Relaxed structures from a DFT study of these cases:
- tetrakis(ethylmethylamido)hafnium adsorbed on a full inhibitor layer of (dimethylamino)trimethylsilane (bound by SiMe3(NMe2) → SiC5H14N* + ½ H2; 1.9 per nm²), less one molecule per cell, on bare Ru(0001)
- the reaction [C5H14NSi]* + Hf(NEtMe)4 → NEtMe* + [C5H14NSi]Hf(NEtMe)3* (Hf(NEtMe)4 = tetrakis(ethylmethylamido)hafnium) at a full inhibitor layer of (dimethylamino)trimethylsilane (bound by SiMe3(NMe2) → SiC5H14N* + ½ H2; 1.9 per nm²) on bare Ru(0001)
- the reaction Hf(NEtMe)4 → C12H31HfN4* + H* (by C-H scission; Hf(NEtMe)4 = tetrakis(ethylmethylamido)hafnium) at a full inhibitor layer of (dimethylamino)trimethylsilane (bound by SiMe3(NMe2) → SiC5H14N* + ½ H2; 1.9 per nm²), less one molecule per cell, on bare Ru(0001)
- the reaction Hf(NEtMe)4 → C12H31HfN4* + H* (by C-H scission; Hf(NEtMe)4 = tetrakis(ethylmethylamido)hafnium) at a full inhibitor layer of (dimethylamino)trimethylsilane (bound by SiMe3(NMe2) → SiC5H14N* + ½ H2; 1.9 per nm²) on bare Ru(0001)
- tetrakis(ethylmethylamido)hafnium adsorbed on a full inhibitor layer of (dimethylamino)trimethylsilane (bound by SiMe3(NMe2) → SiC5H14N* + ½ H2; 1.9 per nm²) on bare Ru(0001)
- the reaction Hf(NEtMe)4 → Hf(NEtMe)3* + NEtMe* (Hf(NEtMe)4 = tetrakis(ethylmethylamido)hafnium) at a full inhibitor layer of (dimethylamino)trimethylsilane (bound by SiMe3(NMe2) → SiC5H14N* + ½ H2; 1.9 per nm²) on bare Ru(0001)

They can include metastable forms and reference structures, such as a clean host or a free molecule. Learned potentials proposed many of the starting structures, and made any amorphous part.

A slab (C27H74HfN7Ru100Si3), relaxed in r2SCAN+rVV10 with the first 50 atoms held:
212
Lattice="13.485 0 0 -6.7425 11.6784 0 0 0 32.5" pbc="T T F"
Ru 0 1.557 6
Ru 2.697 1.557 6
Ru 5.394 1.557 6
Ru 8.091 1.557 6
Ru 10.788 1.557 6
Ru -1.349 3.893 6
Ru 1.348 3.893 6
Ru 4.045 3.893 6
Ru 6.742 3.893 6
Ru 9.439 3.893 6
Ru -2.697 6.229 6
Ru 0 6.229 6
Ru 2.697 6.229 6
Ru 5.394 6.229 6
Ru 8.091 6.229 6
Ru -4.046 8.564 6
Ru -1.349 8.564 6
Ru 1.348 8.564 6
Ru 4.045 8.564 6
Ru 6.742 8.564 6
Ru -5.394 10.9 6
Ru -2.697 10.9 6
Ru 0 10.9 6
Ru 2.697 10.9 6
Ru 5.394 10.9 6
Ru 1.348 0.779 8.126
Ru 4.045 0.779 8.126
Ru 6.742 0.779 8.126
Ru 9.439 0.779 8.126
Ru 12.136 0.779 8.126
Ru 0 3.114 8.126
Ru 2.697 3.114 8.126
Ru 5.394 3.114 8.126
Ru 8.091 3.114 8.126
Ru 10.788 3.114 8.126
Ru -1.349 5.45 8.126
Ru 1.348 5.45 8.126
Ru 4.045 5.45 8.126
Ru 6.742 5.45 8.126
Ru 9.439 5.45 8.126
Ru -2.697 7.786 8.126
Ru 0 7.786 8.126
Ru 2.697 7.786 8.126
Ru 5.394 7.786 8.126
Ru 8.091 7.786 8.126
Ru -4.046 10.121 8.126
Ru -1.349 10.121 8.126
Ru 1.348 10.121 8.126
Ru 4.045 10.121 8.126
Ru 6.742 10.121 8.126
Ru 0.003 1.569 10.248
Ru 2.695 1.564 10.25
Ru 10.784 1.554 10.249
Ru 4.051 3.902 10.25
Ru 9.443 3.892 10.248
Ru 0.004 6.221 10.25
Ru 8.079 6.226 10.247
Ru -1.342 8.561 10.25
Ru 4.036 8.565 10.247
Ru 6.737 8.561 10.249
Ru 5.397 1.563 10.254
Ru 8.089 1.561 10.251
Ru -1.336 3.891 10.255
Ru 1.343 3.888 10.262
Ru 6.738 3.903 10.255
Ru -2.693 6.223 10.255
Ru 2.696 6.228 10.258
Ru 5.4 6.224 10.262
Ru -4.057 8.556 10.251
Ru 1.346 8.572 10.262
Ru -5.395 10.914 10.252
Ru -2.684 10.894 10.254
Ru 0.01 10.89 10.252
Ru 2.689 10.889 10.257
Ru 5.386 10.9 10.253
Ru 1.341 0.745 12.329
Ru 4.061 0.797 12.281
Ru 6.735 0.819 12.278
Ru 9.46 0.794 12.289
Ru 12.105 0.751 12.274
Ru 2.728 3.131 12.313
Ru 5.399 3.095 12.29
Ru 8.098 3.085 12.288
Ru 10.763 3.122 12.286
Ru 9.48 5.435 12.274
Ru -1.363 5.459 12.291
Ru 1.371 5.472 12.294
Ru 4.017 5.462 12.293
Ru 0.004 7.75 12.309
Ru -2.684 7.765 12.285
Ru 2.702 7.755 12.292
Ru 5.367 7.8 12.311
Ru 8.126 7.795 12.328
Ru -4.045 10.12 12.277
Ru -1.369 10.142 12.337
Ru 4.063 10.129 12.289
Ru 6.72 10.124 12.282
Ru -0.019 3.102 12.396
Ru 6.763 5.442 12.395
Ru 1.349 10.137 12.404
C 1.273 0.309 14.422
H 2.881 3.603 14.439
C 8.55 7.963 14.417
C -1.696 10.43 14.435
H 4.9 7.835 14.454
H 9.206 0.406 14.647
H 11.205 2.987 14.645
H 0.204 7.349 14.578
N -0.158 2.979 14.687
H 7.975 3.552 14.654
H 9.023 4.988 14.743
N 6.936 5.402 14.678
H -3.955 7.551 14.707
N 1.331 10.291 14.706
H -6.308 11.335 14.713
H -1.835 11.488 14.711
H 7.451 0.645 14.817
H 11.935 1.37 14.77
H -4.959 9.009 14.765
H -2.591 9.889 14.782
H -4.545 11.498 14.77
H 5.62 3.769 14.895
H -0.914 4.941 14.852
H 4.831 5.354 14.939
H 2.383 8.46 14.918
H 3.396 9.912 14.898
H 0.849 4.827 14.971
C 8.292 0.012 15.123
C 12.029 2.412 15.1
C 8.075 4.56 15.091
Si 1.18 1.916 15.319
H 3.621 2.234 15.284
C 2.759 2.906 15.294
C -0.088 4.341 15.254
C 5.717 4.8 15.258
Si 7.2 7.089 15.316
C 5.559 7.976 15.333
C 2.447 9.497 15.259
H 5.724 9.053 15.434
Si -0.271 9.723 15.366
C -0.235 7.859 15.453
H -1.256 7.479 15.558
H 8.42 0.085 16.212
H 11.909 2.457 16.191
H 2.829 3.541 16.184
H 8.11 4.452 16.184
H 4.964 7.637 16.188
H -0.177 4.318 16.35
H 0.344 7.53 16.323
H 5.767 4.78 16.357
H 2.452 9.522 16.36
H 2.682 6.329 16.496
C 0.808 1.581 17.138
C 7.667 6.918 17.134
C -0.352 10.315 17.157
H -0.491 11.396 17.229
H -0.058 0.93 17.276
H 8.633 6.432 17.285
H 4.693 2.182 17.352
H 3.833 5.328 17.372
C 3.04 6.075 17.498
H 7.749 7.93 17.544
H 1.672 1.054 17.555
H 6.87 3.033 17.576
H -1.222 9.845 17.626
H 0.659 2.484 17.737
H 6.91 6.395 17.729
H 1.391 4.732 17.822
H 0.524 10.041 17.753
H 3.485 6.971 17.937
H 5.316 8.55 18.299
C 4.553 2.314 18.436
C 1.917 5.535 18.365
H 1.164 6.327 18.523
H 3.483 2.478 18.609
C 6.743 3.306 18.638
H 7.226 4.281 18.763
H 4.816 1.36 18.917
N 5.327 3.438 18.936
H 8.529 2.224 19.227
C 5.417 8.911 19.325
H 7.048 1.278 19.377
H 4.942 9.892 19.394
C 7.472 2.276 19.5
H 6.481 9.043 19.53
N 2.387 5.041 19.645
H 0.674 3.836 19.983
H 7.408 6.9 20.048
Hf 4.363 4.793 20.138
H 3.695 7.885 20.11
N 5.303 6.592 20.28
C 4.771 7.94 20.31
C 1.27 4.623 20.472
H 7.403 2.545 20.557
H 0.587 5.46 20.678
C 6.672 6.489 20.75
H 6.943 5.435 20.907
H 4.715 2.002 21.19
H 4.872 8.354 21.328
H 1.622 4.227 21.426
H 6.806 6.997 21.719
N 4.274 3.906 21.976
C 4.465 2.476 22.14
H 2.955 6.272 22.415
H 3.557 1.992 22.532
H 5.279 2.254 22.846
H 4.638 6.529 22.891
C 3.922 4.515 23.245
C 3.714 6.016 23.162
H 3.002 4.043 23.631
H 4.701 4.297 23.995
H 3.376 6.405 24.124

A slab (C27H74HfN7Ru100Si3), relaxed in r2SCAN+rVV10 with the first 50 atoms held:
212
Lattice="13.485 0 0 -6.7425 11.6784 0 0 0 32.5" pbc="T T F"
Ru 0 1.557 6
Ru 2.697 1.557 6
Ru 5.394 1.557 6
Ru 8.091 1.557 6
Ru 10.788 1.557 6
Ru -1.349 3.893 6
Ru 1.348 3.893 6
Ru 4.045 3.893 6
Ru 6.742 3.893 6
Ru 9.439 3.893 6
Ru -2.697 6.229 6
Ru 0 6.229 6
Ru 2.697 6.229 6
Ru 5.394 6.229 6
Ru 8.091 6.229 6
Ru -4.046 8.564 6
Ru -1.349 8.564 6
Ru 1.348 8.564 6
Ru 4.045 8.564 6
Ru 6.742 8.564 6
Ru -5.394 10.9 6
Ru -2.697 10.9 6
Ru 0 10.9 6
Ru 2.697 10.9 6
Ru 5.394 10.9 6
Ru 1.348 0.779 8.126
Ru 4.045 0.779 8.126
Ru 6.742 0.779 8.126
Ru 9.439 0.779 8.126
Ru 12.136 0.779 8.126
Ru 0 3.114 8.126
Ru 2.697 3.114 8.126
Ru 5.394 3.114 8.126
Ru 8.091 3.114 8.126
Ru 10.788 3.114 8.126
Ru -1.349 5.45 8.126
Ru 1.348 5.45 8.126
Ru 4.045 5.45 8.126
Ru 6.742 5.45 8.126
Ru 9.439 5.45 8.126
Ru -2.697 7.786 8.126
Ru 0 7.786 8.126
Ru 2.697 7.786 8.126
Ru 5.394 7.786 8.126
Ru 8.091 7.786 8.126
Ru -4.046 10.121 8.126
Ru -1.349 10.121 8.126
Ru 1.348 10.121 8.126
Ru 4.045 10.121 8.126
Ru 6.742 10.121 8.126
Ru 0.007 1.568 10.25
Ru 2.693 1.567 10.239
Ru 5.396 1.57 10.245
Ru 8.095 1.559 10.25
Ru 4.046 3.893 10.25
Ru 9.44 3.889 10.249
Ru -2.686 6.221 10.245
Ru -1.338 8.561 10.24
Ru 4.044 8.566 10.249
Ru 6.734 8.557 10.239
Ru 5.384 10.894 10.244
Ru 10.782 1.561 10.25
Ru -1.338 3.888 10.255
Ru 1.347 3.886 10.262
Ru 6.741 3.903 10.255
Ru 0 6.229 10.252
Ru 2.697 6.227 10.259
Ru 5.403 6.232 10.262
Ru 8.079 6.23 10.25
Ru -4.057 8.57 10.252
Ru 1.342 8.57 10.264
Ru -5.382 10.907 10.251
Ru -2.696 10.885 10.252
Ru 0.006 10.887 10.251
Ru 2.689 10.894 10.254
Ru 12.126 0.746 12.292
Ru 1.305 0.755 12.335
Ru 4.038 0.771 12.298
Ru 6.718 0.803 12.295
Ru 9.448 0.806 12.291
Ru 2.721 3.12 12.295
Ru 5.36 3.133 12.287
Ru 8.112 3.094 12.292
Ru 10.761 3.109 12.291
Ru 4.028 5.446 12.297
Ru -1.312 5.466 12.288
Ru 1.357 5.472 12.298
Ru 9.474 5.456 12.293
Ru -2.697 7.797 12.302
Ru -0.003 7.762 12.298
Ru 2.712 7.768 12.296
Ru 5.373 7.804 12.295
Ru 8.137 7.759 12.337
Ru -4.044 10.12 12.3
Ru 4.048 10.084 12.286
Ru 6.757 10.115 12.302
Ru -1.347 10.171 12.339
Ru 0.006 3.143 12.41
Ru 6.717 5.439 12.409
Ru 1.379 10.104 12.413
C 0.029 0.199 14.016
C 9.239 6.929 14.026
C -1.179 11.532 14.031
H 12.376 0.434 14.141
H 6.325 0.731 14.149
H 9.609 5.828 14.147
H 6.835 10.852 14.447
H 4.642 0.303 14.461
H -3.391 7.497 14.457
N 0.011 3.073 14.736
N 6.781 5.45 14.739
H 8.613 0.573 14.833
H 6.58 3.353 14.837
H -1.674 4.335 14.845
N 1.346 10.188 14.75
H 3.235 11.122 14.821
H 11.423 2.607 14.871
H 8.258 3.92 14.854
H 1.909 4.008 14.933
H 4.774 4.83 14.943
H 4.997 6.584 14.945
H 3.045 1.947 14.965
H 0.524 5.105 14.982
H -1.063 8.033 14.964
H 1.315 8.081 15.003
H 6.193 8.629 14.972
H 2.926 8.811 14.975
C -1.354 3.361 15.232
C 7.248 4.132 15.224
C 2.224 11.287 15.212
Si 0.601 1.438 15.279
C 0.888 4.121 15.301
C 5.424 5.643 15.292
Si 7.88 6.793 15.292
C 1.896 8.945 15.328
Si -0.372 10.429 15.296
C 2.409 1.488 15.726
C 6.911 8.324 15.737
C -1.18 8.804 15.73
H -2.253 8.992 15.842
H 2.747 0.455 15.861
H 7.629 9.143 15.857
H 2.793 6.684 16.193
H -1.379 3.39 16.33
H 7.245 4.087 16.322
H 2.271 11.323 16.309
H 0.884 4.08 16.402
H 5.442 5.627 16.391
H 1.906 8.994 16.428
H 2.541 2.015 16.676
H 6.391 8.187 16.691
H -0.799 8.43 16.686
H 6.785 0.73 16.795
H 12.141 0.891 16.783
H 9.37 5.408 16.774
C -0.267 1.031 16.898
C 8.694 6.256 16.905
C -0.338 11.392 16.917
H 2.978 5.118 16.984
H 0.633 6.172 17.192
C 2.789 6.179 17.16
H 0.147 0.094 17.284
H 9.29 7.096 17.277
H -1.366 11.471 17.286
H 4.927 3.27 17.446
H -0.099 1.796 17.661
H 7.972 6.001 17.686
H 0.249 10.897 17.696
H 3.622 6.564 17.754
C 1.469 6.373 17.881
H 1.357 7.433 18.176
H 3.818 2.315 18.44
C 4.693 2.97 18.481
H 5.931 5.297 18.473
H 5.531 2.358 18.842
N 1.362 5.531 19.049
H -0.751 5.28 19.075
N 4.423 4.115 19.329
C 5.561 5.007 19.471
C 0.071 5.664 19.698
H 7.147 3.548 19.814
H -0.115 2.838 19.886
H -0.161 6.712 19.944
H 0.389 1.163 20.025
H 5.221 5.93 19.954
Hf 2.612 4.417 20.208
H 3.467 7.532 20.155
C 6.719 4.434 20.286
H 7.518 5.172 20.386
H 2.65 0.639 20.546
C 0.434 2.141 20.529
N 1.815 2.582 20.617
H 0.045 5.107 20.646
H 1.798 7.644 20.715
C 2.838 7.762 21.02
C 2.704 1.561 21.145
H 3.744 1.906 21.111
H 6.375 4.159 21.285
H 3.002 8.808 21.282
H 12.169 1.74 21.746
C -0.276 2.046 21.878
N 3.033 5.454 21.924
H 2.487 1.291 22.187
C 3.17 6.869 22.202
H -0.263 3.014 22.384
H 0.203 1.318 22.533
H 4.204 7.077 22.532
H 3.285 3.6 22.905
C 3.351 4.673 23.107
H 2.529 7.148 23.055
H 4.371 4.881 23.467
H 2.662 4.888 23.938

A slab (C15H42N3Ru100Si3), relaxed in r2SCAN+rVV10 with the first 50 atoms held:
163
Lattice="13.485 0 0 -6.7425 11.6784 0 0 0 25" pbc="T T F"
Ru 0 1.557 6
Ru 2.697 1.557 6
Ru 5.394 1.557 6
Ru 8.091 1.557 6
Ru 10.788 1.557 6
Ru -1.349 3.893 6
Ru 1.348 3.893 6
Ru 4.045 3.893 6
Ru 6.742 3.893 6
Ru 9.439 3.893 6
Ru -2.697 6.229 6
Ru 0 6.229 6
Ru 2.697 6.229 6
Ru 5.394 6.229 6
Ru 8.091 6.229 6
Ru -4.046 8.564 6
Ru -1.349 8.564 6
Ru 1.348 8.564 6
Ru 4.045 8.564 6
Ru 6.742 8.564 6
Ru -5.394 10.9 6
Ru -2.697 10.9 6
Ru 0 10.9 6
Ru 2.697 10.9 6
Ru 5.394 10.9 6
Ru 1.348 0.779 8.126
Ru 4.045 0.779 8.126
Ru 6.742 0.779 8.126
Ru 9.439 0.779 8.126
Ru 12.136 0.779 8.126
Ru 0 3.114 8.126
Ru 2.697 3.114 8.126
Ru 5.394 3.114 8.126
Ru 8.091 3.114 8.126
Ru 10.788 3.114 8.126
Ru -1.349 5.45 8.126
Ru 1.348 5.45 8.126
Ru 4.045 5.45 8.126
Ru 6.742 5.45 8.126
Ru 9.439 5.45 8.126
Ru -2.697 7.786 8.126
Ru 0 7.786 8.126
Ru 2.697 7.786 8.126
Ru 5.394 7.786 8.126
Ru 8.091 7.786 8.126
Ru -4.046 10.121 8.126
Ru -1.349 10.121 8.126
Ru 1.348 10.121 8.126
Ru 4.045 10.121 8.126
Ru 6.742 10.121 8.126
Ru 2.695 1.565 10.24
Ru 5.397 1.57 10.246
Ru 8.096 1.56 10.249
Ru 4.047 3.892 10.249
Ru 9.44 3.887 10.249
Ru -2.687 6.221 10.246
Ru -0.001 6.227 10.25
Ru -1.339 8.561 10.241
Ru 4.044 8.567 10.249
Ru 6.735 8.559 10.242
Ru 5.383 10.895 10.247
Ru 0.009 1.567 10.252
Ru 10.782 1.559 10.252
Ru -1.338 3.887 10.254
Ru 1.348 3.884 10.26
Ru 6.742 3.904 10.255
Ru 2.697 6.227 10.256
Ru 5.403 6.232 10.26
Ru 8.078 6.23 10.251
Ru -4.057 8.57 10.253
Ru 1.342 8.569 10.26
Ru -5.383 10.908 10.253
Ru -2.696 10.886 10.253
Ru 0.006 10.887 10.252
Ru 2.687 10.894 10.254
Ru 12.129 0.749 12.296
Ru 1.307 0.756 12.339
Ru 4.039 0.77 12.3
Ru 6.725 0.801 12.296
Ru 9.446 0.805 12.293
Ru 2.723 3.119 12.294
Ru 5.363 3.132 12.287
Ru 8.113 3.093 12.293
Ru 10.761 3.107 12.292
Ru 4.027 5.442 12.293
Ru -1.315 5.464 12.287
Ru 1.356 5.471 12.293
Ru 9.47 5.453 12.295
Ru -2.696 7.796 12.302
Ru -0.005 7.759 12.294
Ru 2.714 7.767 12.291
Ru 5.372 7.805 12.294
Ru 8.138 7.759 12.339
Ru -4.045 10.12 12.3
Ru 4.047 10.089 12.287
Ru 6.756 10.113 12.302
Ru -1.347 10.17 12.34
Ru 0.01 3.147 12.41
Ru 6.709 5.446 12.409
Ru 1.376 10.091 12.411
C 0.039 0.238 14.035
C 9.225 6.916 14.032
C -1.159 11.533 14.032
H 12.387 0.475 14.155
H 6.359 0.718 14.154
H 9.584 5.812 14.153
H 4.668 0.317 14.464
H -3.401 7.477 14.464
H 6.842 10.893 14.467
N 0.028 3.109 14.752
H 6.485 3.398 14.833
H -1.674 4.349 14.837
N 6.732 5.489 14.751
N 1.326 10.093 14.753
H 3.258 10.932 14.836
H 8.693 0.446 14.877
H 11.446 2.617 14.866
H 8.173 3.928 14.875
H 4.71 4.92 14.946
H 0.517 5.151 14.947
H 4.975 6.668 14.943
H 1.194 7.98 14.946
H 3.054 2.017 14.97
H 1.914 4.068 14.951
H -1.161 8.041 14.984
H 2.836 8.634 14.957
H 6.202 8.665 14.983
C -1.345 3.381 15.233
C 7.164 4.159 15.234
C 2.258 11.136 15.236
Si 0.621 1.477 15.298
C 0.888 4.182 15.302
C 5.375 5.718 15.298
Si 7.863 6.806 15.298
C 1.81 8.806 15.303
Si -0.382 10.41 15.298
C 2.439 1.509 15.717
C 6.945 8.372 15.728
C -1.277 8.831 15.728
H 2.78 0.469 15.762
H -2.345 9.07 15.783
H 7.686 9.178 15.78
H -1.385 3.414 16.329
H 7.148 4.108 16.331
H 2.311 11.148 16.333
H 0.869 4.178 16.403
H 5.387 5.708 16.399
H 1.807 8.822 16.404
H 2.605 1.963 16.698
H 6.467 8.287 16.708
H -0.963 8.46 16.709
H 6.86 0.692 16.794
H 12.171 0.913 16.804
H 9.31 5.392 16.796
C -0.238 1.062 16.921
C 8.651 6.255 16.917
C -0.302 11.369 16.916
H 0.183 0.125 17.299
H 9.26 7.081 17.297
H -1.322 11.484 17.294
H -0.081 1.821 17.692
H 7.913 6.015 17.688
H 0.273 10.851 17.688

A slab (C15H42N3Ru100Si3), relaxed in r2SCAN+rVV10 with the first 50 atoms held:
163
Lattice="13.485 0 0 -6.7425 11.6784 0 0 0 25" pbc="T T F"
Ru 0 1.557 6
Ru 2.697 1.557 6
Ru 5.394 1.557 6
Ru 8.091 1.557 6
Ru 10.788 1.557 6
Ru -1.349 3.893 6
Ru 1.348 3.893 6
Ru 4.045 3.893 6
Ru 6.742 3.893 6
Ru 9.439 3.893 6
Ru -2.697 6.229 6
Ru 0 6.229 6
Ru 2.697 6.229 6
Ru 5.394 6.229 6
Ru 8.091 6.229 6
Ru -4.046 8.564 6
Ru -1.349 8.564 6
Ru 1.348 8.564 6
Ru 4.045 8.564 6
Ru 6.742 8.564 6
Ru -5.394 10.9 6
Ru -2.697 10.9 6
Ru 0 10.9 6
Ru 2.697 10.9 6
Ru 5.394 10.9 6
Ru 1.348 0.779 8.126
Ru 4.045 0.779 8.126
Ru 6.742 0.779 8.126
Ru 9.439 0.779 8.126
Ru 12.136 0.779 8.126
Ru 0 3.114 8.126
Ru 2.697 3.114 8.126
Ru 5.394 3.114 8.126
Ru 8.091 3.114 8.126
Ru 10.788 3.114 8.126
Ru -1.349 5.45 8.126
Ru 1.348 5.45 8.126
Ru 4.045 5.45 8.126
Ru 6.742 5.45 8.126
Ru 9.439 5.45 8.126
Ru -2.697 7.786 8.126
Ru 0 7.786 8.126
Ru 2.697 7.786 8.126
Ru 5.394 7.786 8.126
Ru 8.091 7.786 8.126
Ru -4.046 10.121 8.126
Ru -1.349 10.121 8.126
Ru 1.348 10.121 8.126
Ru 4.045 10.121 8.126
Ru 6.742 10.121 8.126
Ru 0.003 1.561 10.241
Ru 2.691 1.563 10.249
Ru 5.399 1.569 10.242
Ru 8.101 1.559 10.25
Ru -1.347 3.894 10.246
Ru 1.349 3.894 10.247
Ru 4.046 3.895 10.246
Ru -2.689 6.222 10.25
Ru -1.341 8.557 10.238
Ru 4.043 8.565 10.248
Ru 6.734 8.569 10.239
Ru -5.393 10.917 10.226
Ru 10.787 1.557 10.26
Ru 6.743 3.901 10.253
Ru 9.441 3.891 10.25
Ru 0.002 6.227 10.256
Ru 2.698 6.227 10.256
Ru 5.403 6.233 10.264
Ru 8.076 6.231 10.255
Ru -4.056 8.57 10.257
Ru 1.344 8.564 10.26
Ru -2.694 10.883 10.257
Ru 0.011 10.886 10.254
Ru 2.688 10.894 10.265
Ru 5.39 10.901 10.256
Ru 1.347 0.785 12.35
Ru 4.071 0.784 12.287
Ru 6.731 0.794 12.299
Ru 9.471 0.798 12.3
Ru 12.109 0.795 12.294
Ru -0.002 3.119 12.298
Ru 2.691 3.123 12.301
Ru 5.364 3.127 12.277
Ru 8.114 3.092 12.291
Ru 10.8 3.101 12.302
Ru -1.31 5.438 12.301
Ru 1.35 5.448 12.305
Ru 4.028 5.447 12.293
Ru 9.467 5.466 12.305
Ru 8.128 7.734 12.33
Ru -2.684 7.801 12.291
Ru -0.006 7.754 12.294
Ru 2.719 7.766 12.295
Ru 5.379 7.808 12.296
Ru -4.073 10.141 12.326
Ru 4.07 10.111 12.293
Ru 6.75 10.143 12.324
Ru -1.333 10.163 12.331
Ru 6.711 5.42 12.41
Ru 1.37 10.079 12.404
C -5.378 11.159 14.042
C -1.157 11.495 14.035
C 9.115 6.92 14.08
H 6.356 0.678 14.171
H 9.545 5.848 14.187
H -4.489 10.471 14.271
H 7.193 10.514 14.264
H 4.659 0.266 14.455
H -3.556 7.525 14.525
H 6.781 3.186 14.739
N 6.742 5.296 14.726
N 1.298 10 14.738
H 8.386 3.939 14.807
H 3.254 10.755 14.838
H 8.745 0.324 14.901
H 2.36 2.828 14.882
H 4.824 4.442 14.94
H 1.093 7.886 14.907
H -1.257 8.014 14.946
H 5.868 8.38 14.851
H 2.76 8.482 14.874
H 4.838 6.21 14.953
H -1.363 2.979 15.167
C 7.353 4.021 15.163
C 2.267 10.997 15.242
H 11.297 0.766 15.273
C 5.374 5.323 15.29
Si 7.715 6.716 15.299
C 1.748 8.686 15.251
Si -0.397 10.351 15.297
H 3.588 1.699 15.442
Si 1.332 0.644 15.569
C 2.568 2.046 15.62
H 0.305 3.341 15.602
C 6.571 8.141 15.656
C -1.318 8.786 15.717
N -0.235 1.315 15.786
H -2.376 9.048 15.835
H 7.186 9.03 15.818
H 5.57 11.108 15.823
C -0.552 2.723 15.867
C 12.085 0.486 15.986
H 7.344 3.932 16.257
H 2.32 10.986 16.339
H 5.401 5.302 16.39
H 1.783 8.685 16.351
H 2.539 2.497 16.618
H 6.013 7.95 16.577
H -0.969 8.372 16.668
H 6.902 0.612 16.797
H -0.882 3.002 16.88
H 9.239 5.507 16.894
H -4.056 10.66 16.871
C -0.289 11.302 16.916
H 11.675 0.593 17.003
C 8.477 6.286 16.964
C -4.983 11.218 17.037
H -5.769 10.493 17.26
H -1.306 11.446 17.296
H 8.964 7.185 17.355
H 7.733 5.976 17.703
H 0.27 10.764 17.686
H 1.898 0.154 17.932
